Relaxed surfaces of Pb8S11 (C2)

Miller indices refer to the conventional cell with roughly a = 55.8 Å, b = 4.2 Å, c = 4.3 Å, beta = 94.5°. A slab's termination, or an adsorbate's site, needn't be the most stable one. Unless it was free, the lattice is the bulk crystal's, which may come from another functional.

A (100) slab (8 Pb and 11 S atoms), relaxed in r2SCAN+rVV10 with the first 12 atoms held:
19
Lattice="4.1751 0 0 0 4.2487 0 0 0 39.4977" pbc="T T F"
S 0.014 0.144 13.227
Pb 2.102 2.233 13.16
S 2.101 2.262 16.011
Pb 0.015 0.128 16.071
Pb 2.102 2.268 19.116
S 0.014 0.134 19.176
Pb 0.015 0.164 22.027
S 2.102 2.252 21.96
Pb 2.102 2.315 25.112
S 0.016 0.148 25.204
S 2.123 2.239 27.877
Pb 4.16 0.265 27.977
Pb 2.1 2.131 7.217
S 0.019 0.152 7.311
S 2.108 2.249 9.951
Pb 0.016 0.08 10.053
S 2.207 3.781 30.747
S 3.49 2.346 31.497
S 2.257 0.918 32.289

A (100) slab (8 Pb and 11 S atoms), relaxed in r2SCAN+rVV10:
19
Lattice="4.1751 0 0 0 4.2487 0 0 0 39.2091" pbc="T T F"
Pb 0.035 1.959 7.332
S 2.123 0.001 7.554
S 0.036 2.141 9.999
Pb 2.123 4.045 10.232
Pb 0.036 0.731 13.193
S 2.128 2.613 13.426
S 0.048 0.506 15.884
Pb 2.093 2.813 16.114
S 0.005 1.973 18.831
S 1.274 0.544 19.605
S 0.005 3.363 20.378
Pb 2.093 2.523 23.095
S 0.048 0.581 23.325
S 2.128 2.723 25.783
Pb 0.036 0.356 26.016
Pb 2.123 1.291 28.977
S 0.036 3.195 29.211
S 2.123 1.086 31.655
Pb 0.035 3.376 31.877

A (19 1 -1) slab (40 Pb and 55 S atoms), relaxed in r2SCAN+rVV10 with the first 38 atoms held:
95
Lattice="5.9568 0 0 -0.2741 38.5077 0 0 0 26.0437" pbc="T T F"
S 0.251 37.406 11.246
Pb 3.372 37.43 11.365
S 2.487 4.72 11.54
S 0.379 29.017 11.457
Pb 3.383 29.048 11.522
Pb 3.35 33.323 11.515
S 0.34 33.409 11.558
S 0.49 20.597 11.656
Pb 3.461 20.644 11.694
S 0.436 24.944 11.689
Pb 3.42 24.895 11.653
S 0.583 12.13 11.79
Pb 3.532 12.218 11.831
Pb 3.499 16.492 11.824
S 4.525 2.211 11.913
S 0.547 16.523 11.889
Pb 3.551 8.14 11.95
S 0.645 8.114 12.121
S 2.622 2.844 12.376
S 3.282 35.348 13.398
Pb 0.446 35.372 13.518
S 3.409 26.959 13.61
S 5.517 2.662 13.692
Pb 0.456 26.99 13.675
Pb 0.424 31.265 13.667
S 3.371 31.351 13.711
S 3.521 18.539 13.809
Pb 0.535 18.587 13.846
Pb 0.494 22.838 13.806
S 3.466 22.886 13.842
S 3.613 10.072 13.942
Pb 0.606 10.16 13.984
Pb 0.573 14.434 13.977
S 3.577 14.465 14.041
S 1.599 0.154 14.065
Pb 0.625 6.082 14.103
S 3.676 6.056 14.274
S 5.652 0.786 14.529
Pb 3.354 37.455 7.403
S 0.243 37.583 7.43
S 0.436 29.035 7.552
Pb 3.337 28.991 7.562
S 0.523 20.58 7.719
Pb 3.427 20.568 7.745
S 0.64 12.112 7.891
Pb 3.466 12.136 7.895
S 3.478 0.867 9.185
Pb 0.692 0.941 9.323
Pb 0.338 35.495 9.281
S 5.077 6.789 9.425
Pb 0.381 30.99 9.412
S 3.399 30.981 9.352
S 3.276 35.502 9.404
S 3.481 22.58 9.542
Pb 0.403 27.03 9.467
S 3.369 27.049 9.525
S 1.668 4.599 9.641
Pb 0.486 18.599 9.64
Pb 0.47 22.565 9.576
Pb 0.544 14.089 9.73
S 3.576 14.148 9.697
S 3.471 18.623 9.696
Pb 0.551 10.063 9.792
S 5.564 4.932 9.883
S 3.576 10.194 9.858
S 0.383 33.242 15.556
S 0.343 29.317 15.703
Pb 3.373 33.427 15.742
S 0.479 24.851 15.805
Pb 3.457 29.403 15.757
S 2.561 0.396 15.921
Pb 3.487 20.931 15.935
Pb 3.47 24.895 15.853
S 0.566 16.418 15.985
Pb 3.559 16.451 16.041
S 0.462 20.896 15.956
S 0.681 8.01 16.075
S 0.508 12.461 16.126
Pb 3.583 12.469 16.076
Pb 3.571 4.061 16.223
Pb 3.624 7.984 16.226
S 0.726 4.135 16.323
S 4.555 36.501 16.269
S 2.568 37.023 16.676
S 3.325 31.356 17.62
Pb 0.566 31.53 17.687
Pb 0.536 22.914 17.756
S 3.417 22.908 17.78
S 3.467 14.424 17.939
Pb 0.642 14.459 17.926
S 5.567 36.896 18.035
S 3.707 5.95 18.102
Pb 0.606 6.053 18.098
S 1.429 34.163 18.776
S 5.664 35.13 19.121

A (19 1 -1) slab (40 Pb and 55 S atoms), relaxed in r2SCAN+rVV10 with the first 38 atoms held:
95
Lattice="5.9568 0 0 -0.2741 38.5077 0 0 0 26.0437" pbc="T T F"
S 0.251 37.406 11.246
Pb 3.372 37.43 11.365
S 2.487 4.72 11.54
S 0.379 29.017 11.457
Pb 3.383 29.048 11.522
Pb 3.35 33.323 11.515
S 0.34 33.409 11.558
S 0.49 20.597 11.656
Pb 3.461 20.644 11.694
S 0.436 24.944 11.689
Pb 3.42 24.895 11.653
S 0.583 12.13 11.79
Pb 3.532 12.218 11.831
Pb 3.499 16.492 11.824
S 4.525 2.211 11.913
S 0.547 16.523 11.889
Pb 3.551 8.14 11.95
S 0.645 8.114 12.121
S 2.622 2.844 12.376
S 3.282 35.348 13.398
Pb 0.446 35.372 13.518
S 3.409 26.959 13.61
S 5.517 2.662 13.692
Pb 0.456 26.99 13.675
Pb 0.424 31.265 13.667
S 3.371 31.351 13.711
S 3.521 18.539 13.809
Pb 0.535 18.587 13.846
Pb 0.494 22.838 13.806
S 3.466 22.886 13.842
S 3.613 10.072 13.942
Pb 0.606 10.16 13.984
Pb 0.573 14.434 13.977
S 3.577 14.465 14.041
S 1.599 0.154 14.065
Pb 0.625 6.082 14.103
S 3.676 6.056 14.274
S 5.652 0.786 14.529
Pb 3.37 37.434 7.396
S 0.221 37.597 7.463
S 0.446 29.03 7.571
Pb 3.323 28.97 7.558
Pb 3.386 20.562 7.74
S 0.558 20.586 7.751
S 0.644 12.1 7.922
Pb 3.434 12.125 7.895
S 3.466 0.838 9.171
Pb 0.7 0.958 9.344
S 3.409 30.952 9.341
Pb 0.346 35.493 9.298
S 4.99 6.773 9.369
Pb 0.373 30.988 9.41
S 3.267 35.504 9.417
S 3.51 22.564 9.536
Pb 0.398 27.03 9.477
S 3.376 27.046 9.534
Pb 0.448 22.57 9.591
S 1.614 4.611 9.666
Pb 0.527 14.075 9.737
S 3.59 14.135 9.693
Pb 0.475 18.59 9.651
S 3.484 18.639 9.707
Pb 0.521 10.023 9.808
S 3.576 10.209 9.871
S 5.513 4.959 9.959
S 0.359 33.244 15.536
S 0.321 29.308 15.667
Pb 3.399 33.444 15.737
S 0.471 24.839 15.792
Pb 3.48 24.902 15.843
Pb 3.467 29.415 15.758
S 2.562 0.384 15.923
Pb 3.505 20.926 15.924
S 0.564 16.427 15.965
Pb 3.567 16.456 16.036
S 0.443 20.919 15.961
S 0.685 7.995 16.069
Pb 3.601 12.476 16.083
Pb 3.554 4.051 16.205
Pb 3.618 7.988 16.209
S 0.514 12.515 16.152
S 0.742 4.15 16.338
S 4.562 36.488 16.276
S 2.572 37.01 16.675
S 3.342 31.363 17.61
Pb 0.623 31.645 17.743
Pb 0.566 22.923 17.76
S 3.398 22.904 17.752
S 3.479 14.441 17.922
Pb 0.651 14.498 17.94
S 3.726 5.934 18.077
Pb 0.591 6.066 18.103
S 5.561 36.848 18.063
S 1.441 34.131 18.845
S 5.651 35.106 19.164
